Relaxed crystal structures

K3Ag3As2 (R-3m), relaxed in PBE:
{"group": "R-3m", "cell": {"a": 6.092, "c": 21.463}, "sites": [["K", "3a", 0, 0, 0], ["K", "6c", 0, 0, 0.409], ["Ag", "9d", 0.5, 0, 0.5], ["As", "6c", 0, 0, 0.2541]]}

Cs2Au3S2I (R-3m), relaxed in PBE:
{"group": "R-3m", "cell": {"a": 6.179, "c": 29.209}, "sites": [["I", "3a", 0, 0, 0], ["Cs", "6c", 0, 0, 0.4002], ["Au", "9d", 0.5, 0, 0.5], ["S", "6c", 0, 0, 0.2188]]}

Cs2Au3S2Cl (R-3m), relaxed in PBE:
{"group": "R-3m", "cell": {"a": 6.03, "c": 27.192}, "sites": [["Cl", "3a", 0, 0, 0], ["Cs", "6c", 0, 0, 0.3897], ["Au", "9d", 0.5, 0, 0.5], ["S", "6c", 0, 0, 0.2249]]}

Cs2Au3S2F (R-3m), relaxed in PBE:
{"group": "R-3m", "cell": {"a": 5.875, "c": 26.434}, "sites": [["F", "3a", 0, 0, 0], ["Cs", "6c", 0, 0, 0.3818], ["Au", "9d", 0.5, 0, 0.5], ["S", "6c", 0, 0, 0.2288]]}

Cs2Au3Se2Cl (R-3m), relaxed in PBE:
{"group": "R-3m", "cell": {"a": 5.974, "c": 29.246}, "sites": [["Cl", "3a", 0, 0, 0], ["Cs", "6c", 0, 0, 0.3887], ["Au", "9d", 0.5, 0, 0.5], ["Se", "6c", 0, 0, 0.228]]}

Cs2Cu3Te2F (R-3m), relaxed in PBE:
{"group": "R-3m", "cell": {"a": 5.178, "c": 35.089}, "sites": [["F", "3a", 0, 0, 0], ["Cs", "6c", 0, 0, 0.3761], ["Cu", "9d", 0.5, 0, 0.5], ["Te", "6c", 0, 0, 0.2236]]}

Ba2Au3P2I (R-3m), relaxed in PBE:
{"group": "R-3m", "cell": {"a": 5.922, "c": 22.795}, "sites": [["I", "3a", 0, 0, 0], ["Ba", "6c", 0, 0, 0.399], ["Au", "9d", 0.5, 0, 0.5], ["P", "6c", 0, 0, 0.2421]]}

Sr2Au3P2I (R-3m), relaxed in PBE:
{"group": "R-3m", "cell": {"a": 5.823, "c": 21.753}, "sites": [["I", "3a", 0, 0, 0], ["Sr", "6c", 0, 0, 0.3979], ["Au", "9d", 0.5, 0, 0.5], ["P", "6c", 0, 0, 0.2473]]}

Cs2Au3O2Cl (R-3m), relaxed in PBE:
{"group": "R-3m", "cell": {"a": 5.906, "c": 25.961}, "sites": [["Cl", "3a", 0, 0, 0], ["Cs", "6c", 0, 0, 0.396], ["Au", "9d", 0.5, 0, 0.5], ["O", "6c", 0, 0, 0.211]]}

Cs2Ag3Se2Cl (R-3m), relaxed in PBE:
{"group": "R-3m", "cell": {"a": 5.826, "c": 31.556}, "sites": [["Cl", "3a", 0, 0, 0], ["Cs", "6c", 0, 0, 0.3864], ["Ag", "9d", 0.5, 0, 0.5], ["Se", "6c", 0, 0, 0.2263]]}

Ba2Ag3P2I (R-3m), relaxed in PBE:
{"group": "R-3m", "cell": {"a": 5.825, "c": 23.722}, "sites": [["I", "3a", 0, 0, 0], ["Ba", "6c", 0, 0, 0.3952], ["Ag", "9d", 0.5, 0, 0.5], ["P", "6c", 0, 0, 0.2424]]}
